Relaxed structures from a DFT study of amorphous VSi2; melt-quenched

They can include metastable forms, forms that only their symmetry keeps from distorting, and reference structures, such as a clean host or a free molecule. Many lattices were held, and may come from another functional. Learned potentials proposed many of the starting structures, and made any amorphous part.

A cell of the glass (94 Si and 47 V atoms), relaxed in PBEsol with its volume free:
141
Lattice="12.4094 0 0 0 12.4094 0 0 0 12.4094" pbc="T T T"
Si 1.634 1.153 0.221
Si 7.034 9.53 0.17
Si 12.081 2.533 0.33
Si 1.701 6.9 0.399
V 4.969 8.422 0.381
Si 4.093 10.887 0.352
Si 6.542 1.12 0.482
Si 1.238 4.495 0.813
Si 10.339 10.57 0.83
V 6.825 4.345 0.955
V 11.859 0.185 1.056
Si 9.072 3.164 1.095
Si 9.569 8.379 1.441
Si 4.854 2.954 1.482
V 11.28 4.457 1.538
V 3.635 5.388 1.451
Si 1.123 10.902 1.591
Si 11.643 6.99 1.697
V 8.582 0.853 1.882
Si 8.827 5.966 1.875
Si 6.009 6.47 1.937
Si 3.175 0.206 1.962
Si 3.294 7.836 1.986
Si 7.964 10.917 1.986
Si 5.685 10.025 2.168
V 0.936 8.548 2.272
Si 10.808 2.039 2.419
V 3.366 10.16 2.519
V 7.4 8.371 2.597
Si 7.416 2.859 2.82
Si 0.705 3.132 3.036
Si 10.425 11.854 3.006
Si 1.019 0.69 3.077
Si 1.895 6.279 3.177
Si 2.988 4.097 3.413
Si 4.152 1.896 3.499
V 5.563 4.323 3.591
Si 12.035 5.523 3.625
Si 6.862 0.367 3.689
V 10.405 7.581 3.75
Si 9.278 9.715 3.719
Si 4.633 11.812 3.73
Si 1.331 10.344 3.948
Si 7.249 6.232 4.042
Si 4.397 6.435 3.994
Si 9.719 5.285 4.127
Si 9.095 1.75 4.26
Si 5.126 8.957 4.294
V 11.119 3.342 4.5
V 2.777 8.229 4.459
Si 0.207 8.134 4.605
Si 11.381 0.823 4.942
V 8.003 3.885 4.958
V 11.326 10.386 4.958
Si 6.051 2.253 5.106
V 1.272 4.505 5.11
V 7.433 8.674 5.1
Si 6.639 10.948 5.288
V 3.301 10.653 5.483
V 1.064 12.094 5.538
Si 3.475 0.675 5.615
V 3.624 3.074 5.561
Si 1.303 2.102 5.681
V 11.68 5.925 6.089
V 8.64 6.497 6.054
Si 1.556 6.788 6.125
Si 10.634 8.175 6.136
Si 9.076 10.63 6.054
V 3.936 5.986 6.383
Si 6.047 7.213 6.407
Si 0.986 9.701 6.372
Si 9.801 4.428 6.64
Si 6.541 4.877 6.565
V 9.898 1.939 6.679
Si 3.535 8.499 6.751
Si 12.064 3.477 6.894
Si 5.123 11.711 6.928
Si 11.19 12.006 6.93
Si 7.522 2.581 6.981
Si 7.956 0.139 7.159
Si 8.512 8.658 7.254
Si 2.203 4.487 7.361
V 5.288 1.634 7.468
Si 6.254 9.458 7.536
Si 4.572 3.926 7.628
Si 2.197 11.8 7.724
Si 2.856 1.997 7.847
V 0.442 1.193 7.889
V 0.124 7.8 7.903
V 10.642 9.83 7.957
V 9.899 6.923 8.178
Si 7.452 6.139 8.446
V 3.923 10.22 8.432
Si 2.531 6.711 8.505
V 4.875 7.63 8.571
Si 12.154 5.54 8.695
Si 8.966 3.093 8.815
Si 1.414 9.581 8.848
Si 10.516 1.14 8.912
V 6.606 3.764 8.978
V 6.578 11.55 9.048
Si 12.328 11.491 9.115
Si 0.981 3.155 9.241
V 4.163 0.2 9.271
Si 8.809 10.587 9.347
V 7.608 8.492 9.433
Si 4.905 5.365 9.5
Si 10.101 4.958 9.648
Si 6.184 1.524 9.766
Si 8.475 0.461 9.901
V 3.879 3.045 9.942
Si 11.219 8.487 9.919
Si 3.272 8.807 10.249
Si 5.569 9.694 10.221
Si 2.193 1.212 10.259
V 0.954 7.198 10.402
Si 2.098 4.748 10.641
Si 9.306 6.989 10.573
V 12.183 1.208 10.675
Si 2.856 11.198 10.71
Si 10.345 2.852 10.825
Si 5.926 7.442 10.75
Si 7.485 4.925 10.892
V 10.768 10.945 10.92
V 12.182 4.361 11.019
V 3.501 6.662 10.979
V 8.067 2.401 11.346
Si 5.792 11.882 11.335
Si 9.027 9.248 11.367
Si 5.746 3.204 11.459
Si 0.657 11.294 11.607
Si 11.47 6.496 11.839
Si 9.959 0.746 12.022
V 8.152 11.597 11.981
V 4.063 0.992 12.143
V 9.541 4.991 12.067
Si 12.247 8.989 12.132
Si 5.33 5.704 12.157
Si 3.119 3.304 12.332
V 7.693 7.126 12.407
V 2.243 9.273 12.393

A cell of the glass (94 Si and 47 V atoms), relaxed in PBEsol with its volume free:
141
Lattice="12.4056 0 0 0 12.4056 0 0 0 12.4056" pbc="T T T"
Si 9.17 1.93 0.123
Si 1.814 3.072 0.118
V 8.575 5.858 0.101
V 5.925 4.426 0.205
V 11.263 5.792 0.271
V 4.113 10.406 0.261
Si 2.021 0.723 0.474
Si 4.24 2.706 0.494
Si 12.034 3.506 0.794
V 10.234 8.329 1.144
Si 9.552 10.704 1.107
Si 7.758 7.978 1.249
Si 6.537 10.444 1.158
V 7.868 0.163 1.25
Si 9.853 4.032 1.387
Si 3.839 5.448 1.506
Si 10.627 0.331 1.616
V 1.378 5.053 1.585
Si 4.562 8.239 1.636
Si 0.039 9.047 1.802
V 6.114 6.24 1.878
Si 0.699 11.336 1.918
Si 5.272 12.367 1.934
V 6.209 2.301 1.979
Si 7.623 4.334 1.983
V 2.47 9.504 1.99
Si 9.75 6.23 2.375
Si 1.18 2.04 2.485
Si 2.289 7.176 2.507
V 8.756 2.168 2.61
Si 12.143 6.686 2.577
V 2.798 12.157 2.594
Si 4.035 1.987 2.766
V 8.131 9.838 2.958
V 11.083 10.691 3.101
Si 11.193 2.027 3.318
V 5.11 10.287 3.291
Si 5.123 4.371 3.364
Si 6.388 8.095 3.358
Si 2.528 3.977 3.519
Si 12.131 4.391 3.645
Si 10.425 8.48 3.625
Si 9.105 12.086 3.555
V 9.602 4.15 3.908
V 0.892 8.559 4.039
V 6.801 0.481 4.117
Si 7.302 5.683 4.075
Si 7.035 3.045 4.249
Si 2.926 10.139 4.319
Si 1.067 11.921 4.349
V 1.34 6.052 4.466
Si 4.399 12.384 4.453
V 2.587 1.669 4.564
V 10.581 6.28 4.804
Si 9.263 1.78 4.939
Si 8.471 8.063 4.896
Si 6.948 10.585 4.977
V 11.019 0.027 5.255
Si 11.972 10.156 5.291
Si 0.345 1.666 5.361
Si 4.906 8.505 5.355
Si 3.425 5.353 5.478
V 9.371 10.316 5.513
Si 5.302 1.979 5.603
Si 2.606 7.824 5.73
V 1.219 3.846 5.779
V 5.727 4.663 5.794
Si 11.163 3.575 5.859
Si 6.674 6.999 6.12
Si 10.736 8.236 6.134
V 4.791 10.762 6.245
Si 2.85 0.001 6.443
Si 7.66 0.805 6.429
Si 3.428 3.132 6.494
Si 9.185 4.942 6.508
V 1.808 10.174 6.465
Si 12.319 5.886 6.557
Si 7.362 3.495 7.031
Si 0.427 12.118 6.967
V 9.464 2.34 7.319
Si 7.451 10.636 7.296
Si 9.913 12.164 7.332
Si 4.561 6.423 7.473
V 2.113 6.088 7.591
Si 0.929 8.204 7.626
Si 5.64 0.251 7.672
V 11.588 10.157 7.711
V 11.948 1.925 7.779
Si 9.25 9.026 7.78
V 10.316 6.579 7.947
V 5.17 2.879 8.126
V 3.372 8.502 8.13
Si 1.118 3.832 8.171
Si 7.847 7.16 8.329
Si 5.541 9.566 8.291
Si 3.401 1.292 8.459
Si 6.202 5.12 8.546
Si 10.891 4.106 8.593
V 3.725 11.266 8.576
V 7.997 0.065 8.829
Si 1.573 10.195 8.957
V 8.66 4.815 9.139
Si 7.583 2.467 9.155
Si 3.272 4.257 9.174
Si 0.185 5.989 9.151
Si 11.452 8.222 9.344
Si 11.982 12.233 9.262
Si 10.037 1.322 9.446
Si 9.808 10.801 9.365
Si 1.134 1.618 9.577
V 5.723 7.496 9.627
V 7.617 9.63 9.651
V 5.67 1.097 9.922
Si 3.389 6.555 9.942
V 1.42 7.987 10.165
Si 5.606 11.095 10.189
Si 5.199 3.518 10.505
V 0.298 3.726 10.523
Si 10.022 6.595 10.53
Si 3.737 9.026 10.514
V 12.079 10.235 10.538
V 3.11 1.93 10.793
Si 6.835 5.692 10.774
Si 2.625 11.717 10.795
Si 10.338 4.245 10.978
Si 8.016 7.803 11.149
Si 7.586 12.027 11.243
Si 8.022 3.659 11.291
Si 9.779 9.582 11.41
Si 11.49 1.868 11.498
Si 1.047 5.867 11.507
V 10.058 12.292 11.451
Si 5.98 9.113 11.6
V 3.289 4.672 11.687
Si 11.975 8.018 11.833
Si 4.544 0.329 11.951
Si 4.939 6.662 11.955
Si 6.644 1.825 12.079
Si 1.618 9.753 12.097
Si 0.004 12.049 12.1
V 2.633 7.454 12.397

A cell of the glass (94 Si and 47 V atoms), relaxed in PBEsol with its volume free:
141
Lattice="12.4729 0 0 0 12.4729 0 0 0 12.4729" pbc="T T T"
V 4.685 9.942 0.005
Si 3.18 2.731 0.118
Si 6.932 3.411 0.098
V 0.605 8.354 0.25
V 4.671 6.654 0.511
Si 11.358 6.514 0.622
Si 1.63 0.985 0.736
Si 6.493 8.379 0.664
Si 8.955 7.234 0.865
V 2.043 11.049 0.9
Si 2.957 8.619 1.038
Si 10.624 0.304 1.142
Si 12.058 10.513 1.179
Si 6.222 11.346 1.247
V 8.747 2.153 1.446
V 4.21 0.704 1.484
Si 3.318 4.597 1.535
V 10.971 4.232 1.595
Si 8.423 4.652 1.588
Si 5.782 4.784 1.693
Si 8.329 9.91 1.686
Si 0.703 5.175 1.942
V 10.609 8.602 1.907
Si 6.408 1.615 2.005
Si 0.57 2.723 2.052
V 2.43 6.687 2.36
Si 4.122 10.676 2.372
Si 8.395 12.359 2.366
V 7.125 6.539 2.524
V 0.117 12.468 2.74
Si 4.82 7.204 2.832
Si 0.33 7.844 2.771
V 10.91 2.052 2.994
Si 4.471 2.962 3.007
Si 10.303 6.172 2.961
Si 2.333 1.391 3.142
V 6.188 9.222 3.051
Si 1.833 10.75 3.335
V 6.975 3.634 3.531
Si 8.679 8.022 3.529
Si 11.48 10.253 3.493
Si 9.366 3.707 3.584
V 6.27 11.877 3.575
V 2.249 4.005 3.793
Si 12.147 4.187 3.877
Si 10.378 12.355 3.95
Si 4.123 0.207 3.978
Si 2.431 8.462 4.006
V 8.799 10.404 4.059
V 8.446 1.364 4.357
Si 3.556 5.983 4.48
V 11.108 8.001 4.497
V 0.372 1.947 4.556
Si 6.206 5.576 4.602
V 1.025 6.386 4.735
Si 5.945 1.643 4.753
V 3.861 10.382 4.836
V 8.817 5.813 4.889
Si 4.813 8.221 5.075
Si 6.366 10.131 5.298
V 2.171 12.323 5.316
V 4.598 3.718 5.446
V 0.673 9.686 5.419
Si 10.571 2.641 5.497
V 7.082 7.72 5.461
Si 12.243 12.077 5.474
Si 2.501 2.352 5.633
Si 11.22 5.735 5.669
Si 10.515 10.261 5.755
Si 7.594 12.108 5.811
Si 7.978 3.426 5.852
Si 9.309 8.097 6.034
V 0.297 3.848 6.253
Si 2.515 5.055 6.362
V 2.715 7.739 6.359
Si 9.83 0.568 6.49
Si 4.502 12.263 6.547
V 4.954 6.175 6.589
Si 0.244 7.593 6.733
Si 2.637 10.308 6.862
Si 0.34 1.51 6.999
V 6.26 1.567 7.126
Si 7.717 5.811 7.077
V 8.11 9.947 7.092
V 9.916 4.414 7.258
V 5.083 9.49 7.367
Si 6.094 4.096 7.489
Si 2.326 0.363 7.732
Si 3.777 2.575 7.684
V 10.977 8.95 7.651
Si 6.522 11.68 7.934
Si 8.611 1.988 7.996
Si 10.309 6.701 7.977
Si 6.779 7.8 8.008
Si 0.596 10.118 8.025
Si 10.248 11.237 8.112
Si 4.168 7.386 8.447
Si 11.928 3.702 8.594
Si 1.749 4.496 8.647
Si 1.671 6.927 8.704
Si 12.307 0.002 8.777
Si 8.924 8.482 8.885
Si 4.137 11.078 8.921
Si 4.525 5.105 9.02
V 2.789 9.16 9.001
Si 5.601 2.414 9.285
Si 8.227 10.949 9.429
V 3.875 0.831 9.505
Si 8.96 3.854 9.465
V 8.213 6.206 9.5
Si 9.819 0.584 9.76
V 1.805 11.551 9.812
V 7.202 0.776 9.906
Si 10.783 5.448 9.856
V 0.662 8.704 10.021
V 3.405 3.289 10.109
Si 10.879 9.24 10.146
Si 5.577 9.26 10.135
V 6.687 4.196 10.247
Si 11.826 2.083 10.302
Si 5.851 6.655 10.453
Si 1.652 1.509 10.649
Si 5.566 11.721 10.83
V 3.693 7.806 10.889
Si 0.177 6.518 10.951
Si 7.965 8.103 11.13
Si 1.599 4.538 11.209
Si 8.626 2.353 11.267
Si 0.043 10.74 11.307
Si 2.387 9.766 11.387
Si 4.718 4.673 11.639
Si 9.959 11.587 11.621
V 5.251 1.769 11.707
V 7.487 10.463 11.744
Si 3.498 12.217 11.747
Si 9.631 5.207 11.933
Si 9.764 9.271 12.206
Si 7.526 0.497 12.349
V 7.23 5.93 12.304
Si 10.792 2.494 12.433
Si 2.257 6.473 12.42
